Relaxed crystal structures

Na2SeO4 (Fd-3m), relaxed in r2SCAN:
{"group": "Fd-3m", "origin": 2, "cell": {"a": 8.837}, "sites": [["Na", "16d", 0.5, 0.5, 0.5], ["Se", "8a", 0.125, 0.125, 0.125], ["O", "32e", 0.2328, 0.2328, 0.2328]]}
